Relaxed crystal structures

Mg2HgS3 (Fdd2), relaxed in r2SCANh:
{"group": "Fdd2", "cell": {"a": 8.104, "b": 24.312, "c": 11.485}, "sites": [["Mg", "8a", 0, 0, 0], ["Mg", "8a", 0, 0, 0.4986], ["Mg", "16b", 0.0013, 0.1657, 0.4979], ["Hg", "16b", 0.0005, 0.3312, 0.4989], ["S", "16b", 0, 0.2456, 0.3687], ["S", "16b", 0.0097, 0.0812, 0.875], ["S", "16b", 0.0089, 0.4172, 0.8774]]}

Mg8Hg3GeS12 (P1), relaxed in r2SCANh:
{"group": "P1", "cell": {"a": 7.085, "b": 6.968, "c": 12.876, "alpha": 100.48, "beta": 100.24, "gamma": 109.84}, "sites": [["Mg", "1a", 0, 0, 0], ["Mg", "1a", 0.7463, 0.255, 0.4935], ["Mg", "1a", 0.494, 0.4982, -0.0067], ["Mg", "1a", 0.2441, 0.7496, 0.4918], ["Mg", "1a", 0.6554, 0.6717, 0.3214], ["Mg", "1a", 0.3394, 0.3391, 0.6628], ["Mg", "1a", 0.4155, 0.9171, 0.8295], ["Mg", "1a", 0.0783, 0.5864, 0.1635], ["Ge", "1a", 0.8396, 0.8557, 0.6583], ["Hg", "1a", 0.1662, 0.1685, 0.3349], ["Hg", "1a", 0.5778, 0.0843, 0.1586], ["Hg", "1a", 0.919, 0.4205, 0.8327], ["S", "1a", 0.5997, 0.8771, 0.4776], ["S", "1a", 0.12, 0.3828, 0.5058], ["S", "1a", 0.3594, 0.1227, 0.9876], ["S", "1a", 0.8671, 0.6298, 0.0034], ["S", "1a", 0.9624, 0.2135, 0.1609], ["S", "1a", 0.7855, 0.0329, 0.8391], ["S", "1a", 0.7091, 0.4724, 0.6589], ["S", "1a", 0.5485, 0.306, 0.3325], ["S", "1a", 0.3011, 0.5438, 0.8281], ["S", "1a", 0.4412, 0.6923, 0.1561], ["S", "1a", 0.0252, 0.7756, 0.3285], ["S", "1a", 0.2408, 0.9676, 0.6625]]}

SrMg8Hg3S12 (P1), relaxed in r2SCANh:
{"group": "P1", "cell": {"a": 7.076, "b": 7.023, "c": 13.048, "alpha": 100.48, "beta": 100.57, "gamma": 109.18}, "sites": [["Mg", "1a", 0, 0, 0], ["Mg", "1a", 0.7458, 0.2415, 0.4766], ["Mg", "1a", 0.4933, 0.4885, -0.0189], ["Mg", "1a", 0.2447, 0.7385, 0.4784], ["Mg", "1a", 0.6531, 0.6603, 0.3039], ["Mg", "1a", 0.3442, 0.3205, 0.6528], ["Mg", "1a", 0.4122, 0.9091, 0.824], ["Mg", "1a", 0.0794, 0.58, 0.1539], ["Sr", "1a", 0.8272, 0.8509, 0.6515], ["Hg", "1a", 0.1722, 0.1616, 0.329], ["Hg", "1a", 0.5778, 0.0757, 0.1465], ["Hg", "1a", 0.9217, 0.4196, 0.8277], ["S", "1a", 0.5939, 0.8673, 0.4547], ["S", "1a", 0.1255, 0.3747, 0.4973], ["S", "1a", 0.3537, 0.1165, 0.979], ["S", "1a", 0.8691, 0.6287, -0.004], ["S", "1a", 0.9655, 0.2136, 0.1588], ["S", "1a", 0.7835, 0.047, 0.8491], ["S", "1a", 0.704, 0.4212, 0.646], ["S", "1a", 0.5493, 0.3003, 0.319], ["S", "1a", 0.3022, 0.5327, 0.8155], ["S", "1a", 0.4398, 0.6856, 0.141], ["S", "1a", 0.0263, 0.7701, 0.3175], ["S", "1a", 0.2497, 0.9529, 0.6512]]}

Mg8Hg3BeS12 (P1), relaxed in r2SCANh:
{"group": "P1", "cell": {"a": 6.899, "b": 6.904, "c": 12.658, "alpha": 100.53, "beta": 100.46, "gamma": 109.41}, "sites": [["Mg", "1a", 0, 0, 0], ["Mg", "1a", 0.7609, 0.2631, 0.5257], ["Mg", "1a", 0.5097, 0.5125, 0.0202], ["Mg", "1a", 0.2589, 0.7643, 0.5246], ["Mg", "1a", 0.6809, 0.6836, 0.3631], ["Mg", "1a", 0.3384, 0.3415, 0.6847], ["Mg", "1a", 0.4133, 0.9192, 0.8375], ["Mg", "1a", 0.0922, 0.5951, 0.1837], ["Be", "1a", 0.8337, 0.8456, 0.6797], ["Hg", "1a", 0.1665, 0.175, 0.3461], ["Hg", "1a", 0.5826, 0.0888, 0.1783], ["Hg", "1a", 0.9142, 0.42, 0.8406], ["S", "1a", 0.6463, 0.8891, 0.5363], ["S", "1a", 0.1308, 0.3911, 0.5233], ["S", "1a", 0.3752, 0.1317, 1.0026], ["S", "1a", 0.8829, 0.6384, 0.0196], ["S", "1a", 0.9699, 0.2156, 0.1675], ["S", "1a", 0.7869, 0.0194, 0.8255], ["S", "1a", 0.7134, 0.5078, 0.6767], ["S", "1a", 0.564, 0.3072, 0.358], ["S", "1a", 0.3124, 0.556, 0.8521], ["S", "1a", 0.4686, 0.7046, 0.1912], ["S", "1a", 0.0499, 0.7875, 0.3537], ["S", "1a", 0.1733, 0.9598, 0.6811]]}

CaMg8Hg3S12 (P1), relaxed in r2SCANh:
{"group": "P1", "cell": {"a": 7.061, "b": 7.03, "c": 12.924, "alpha": 100.5, "beta": 100.56, "gamma": 109.33}, "sites": [["Mg", "1a", 0, 0, 0], ["Mg", "1a", 0.7466, 0.243, 0.4872], ["Mg", "1a", 0.496, 0.4947, -0.0104], ["Mg", "1a", 0.2484, 0.7457, 0.4884], ["Mg", "1a", 0.6589, 0.6644, 0.3166], ["Mg", "1a", 0.3374, 0.3265, 0.6599], ["Mg", "1a", 0.4146, 0.9143, 0.8275], ["Mg", "1a", 0.0816, 0.5836, 0.1604], ["Ca", "1a", 0.8311, 0.8377, 0.657], ["Hg", "1a", 0.1701, 0.1659, 0.3335], ["Hg", "1a", 0.579, 0.0787, 0.1538], ["Hg", "1a", 0.9202, 0.4189, 0.8314], ["S", "1a", 0.6063, 0.8703, 0.4734], ["S", "1a", 0.1235, 0.3807, 0.5027], ["S", "1a", 0.3588, 0.1217, 0.9847], ["S", "1a", 0.8709, 0.6312, 0.0013], ["S", "1a", 0.9658, 0.2148, 0.1604], ["S", "1a", 0.7852, 0.0389, 0.8423], ["S", "1a", 0.6985, 0.4319, 0.6528], ["S", "1a", 0.5512, 0.3015, 0.3277], ["S", "1a", 0.303, 0.5413, 0.8241], ["S", "1a", 0.4453, 0.6909, 0.1523], ["S", "1a", 0.031, 0.7754, 0.3253], ["S", "1a", 0.2342, 0.9584, 0.6578]]}

Mg8Hg3CdS12 (P1), relaxed in r2SCANh:
{"group": "P1", "cell": {"a": 7.026, "b": 7.021, "c": 12.81, "alpha": 100.5, "beta": 100.52, "gamma": 109.55}, "sites": [["Mg", "1a", 0, 0, 0], ["Mg", "1a", 0.75, 0.2489, 0.5001], ["Mg", "1a", 0.4992, 0.5013, 0.0002], ["Mg", "1a", 0.2503, 0.7518, 0.5004], ["Mg", "1a", 0.6658, 0.6699, 0.3321], ["Mg", "1a", 0.3323, 0.3337, 0.6686], ["Mg", "1a", 0.4136, 0.9166, 0.8315], ["Mg", "1a", 0.0842, 0.5879, 0.1686], ["Cd", "1a", 0.832, 0.8332, 0.6635], ["Hg", "1a", 0.1679, 0.1697, 0.338], ["Hg", "1a", 0.5801, 0.0822, 0.1625], ["Hg", "1a", 0.9184, 0.4199, 0.8369], ["S", "1a", 0.617, 0.8764, 0.4933], ["S", "1a", 0.1235, 0.3855, 0.5092], ["S", "1a", 0.3645, 0.1265, 0.9912], ["S", "1a", 0.8736, 0.6351, 0.0085], ["S", "1a", 0.9664, 0.2158, 0.1625], ["S", "1a", 0.7849, 0.0329, 0.8369], ["S", "1a", 0.6976, 0.4489, 0.6619], ["S", "1a", 0.5542, 0.3036, 0.338], ["S", "1a", 0.3042, 0.5483, 0.8344], ["S", "1a", 0.4521, 0.6966, 0.1659], ["S", "1a", 0.0366, 0.7809, 0.3348], ["S", "1a", 0.217, 0.9627, 0.6657]]}

Mg8Hg3ZnS12 (P1), relaxed in r2SCANh:
{"group": "P1", "cell": {"a": 6.972, "b": 6.973, "c": 12.727, "alpha": 100.5, "beta": 100.49, "gamma": 109.58}, "sites": [["Mg", "1a", 0, 0, 0], ["Mg", "1a", 0.7551, 0.2552, 0.5122], ["Mg", "1a", 0.5042, 0.5067, 0.0099], ["Mg", "1a", 0.2548, 0.7577, 0.5118], ["Mg", "1a", 0.673, 0.6764, 0.347], ["Mg", "1a", 0.3349, 0.3378, 0.6764], ["Mg", "1a", 0.4139, 0.9181, 0.8346], ["Mg", "1a", 0.088, 0.5912, 0.1759], ["Zn", "1a", 0.8341, 0.8377, 0.6712], ["Hg", "1a", 0.1673, 0.1723, 0.342], ["Hg", "1a", 0.5815, 0.0852, 0.17], ["Hg", "1a", 0.9167, 0.4197, 0.8392], ["S", "1a", 0.6314, 0.8825, 0.5141], ["S", "1a", 0.1268, 0.3885, 0.5159], ["S", "1a", 0.3696, 0.1292, 0.9967], ["S", "1a", 0.8779, 0.6369, 0.014], ["S", "1a", 0.9681, 0.2157, 0.1648], ["S", "1a", 0.7859, 0.0262, 0.8312], ["S", "1a", 0.7049, 0.4766, 0.6691], ["S", "1a", 0.5588, 0.3054, 0.3474], ["S", "1a", 0.3081, 0.5523, 0.843], ["S", "1a", 0.4599, 0.7006, 0.1781], ["S", "1a", 0.0429, 0.7841, 0.3438], ["S", "1a", 0.1963, 0.9616, 0.6731]]}

Mg8Hg3SnS12 (P1), relaxed in r2SCANh:
{"group": "P1", "cell": {"a": 7.128, "b": 6.946, "c": 13.012, "alpha": 100.06, "beta": 100.55, "gamma": 110.09}, "sites": [["Mg", "1a", 0, 0, 0], ["Mg", "1a", 0.7456, 0.2511, 0.4835], ["Mg", "1a", 0.4908, 0.4902, -0.0166], ["Mg", "1a", 0.2451, 0.738, 0.4803], ["Mg", "1a", 0.6531, 0.6623, 0.307], ["Mg", "1a", 0.3482, 0.3364, 0.6548], ["Mg", "1a", 0.4128, 0.9092, 0.825], ["Mg", "1a", 0.0777, 0.5812, 0.1557], ["Sn", "1a", 0.8533, 0.8864, 0.653], ["Hg", "1a", 0.1687, 0.1633, 0.3299], ["Hg", "1a", 0.5765, 0.0788, 0.1497], ["Hg", "1a", 0.9166, 0.4213, 0.8269], ["S", "1a", 0.5933, 0.8669, 0.4585], ["S", "1a", 0.1203, 0.3722, 0.4988], ["S", "1a", 0.3532, 0.1137, 0.9803], ["S", "1a", 0.8648, 0.6251, -0.003], ["S", "1a", 0.9618, 0.2098, 0.1589], ["S", "1a", 0.7823, 0.041, 0.8469], ["S", "1a", 0.7168, 0.4748, 0.6495], ["S", "1a", 0.5463, 0.2981, 0.3225], ["S", "1a", 0.2967, 0.531, 0.8178], ["S", "1a", 0.437, 0.6829, 0.1438], ["S", "1a", 0.0238, 0.7668, 0.3196], ["S", "1a", 0.2668, 0.9626, 0.6527]]}

PbMg8Hg3S12 (P1), relaxed in r2SCANh:
{"group": "P1", "cell": {"a": 7.096, "b": 7.006, "c": 13.026, "alpha": 100.35, "beta": 100.5, "gamma": 109.62}, "sites": [["Mg", "1a", 0, 0, 0], ["Mg", "1a", 0.7452, 0.2454, 0.4787], ["Mg", "1a", 0.4916, 0.4896, -0.0183], ["Mg", "1a", 0.2437, 0.7389, 0.4787], ["Mg", "1a", 0.6523, 0.6616, 0.3043], ["Mg", "1a", 0.3418, 0.3276, 0.6533], ["Mg", "1a", 0.4113, 0.9096, 0.8241], ["Mg", "1a", 0.0779, 0.581, 0.1544], ["Pb", "1a", 0.8353, 0.8574, 0.6511], ["Hg", "1a", 0.1706, 0.1626, 0.329], ["Hg", "1a", 0.5768, 0.0775, 0.1476], ["Hg", "1a", 0.9202, 0.4192, 0.8281], ["S", "1a", 0.5909, 0.8684, 0.454], ["S", "1a", 0.1226, 0.3753, 0.4974], ["S", "1a", 0.3533, 0.1165, 0.9793], ["S", "1a", 0.8667, 0.6279, -0.0037], ["S", "1a", 0.964, 0.213, 0.1586], ["S", "1a", 0.7822, 0.0454, 0.8489], ["S", "1a", 0.7059, 0.4379, 0.6476], ["S", "1a", 0.5481, 0.301, 0.3202], ["S", "1a", 0.2993, 0.5335, 0.8164], ["S", "1a", 0.4378, 0.6855, 0.1415], ["S", "1a", 0.0246, 0.7699, 0.318], ["S", "1a", 0.2555, 0.958, 0.6515]]}
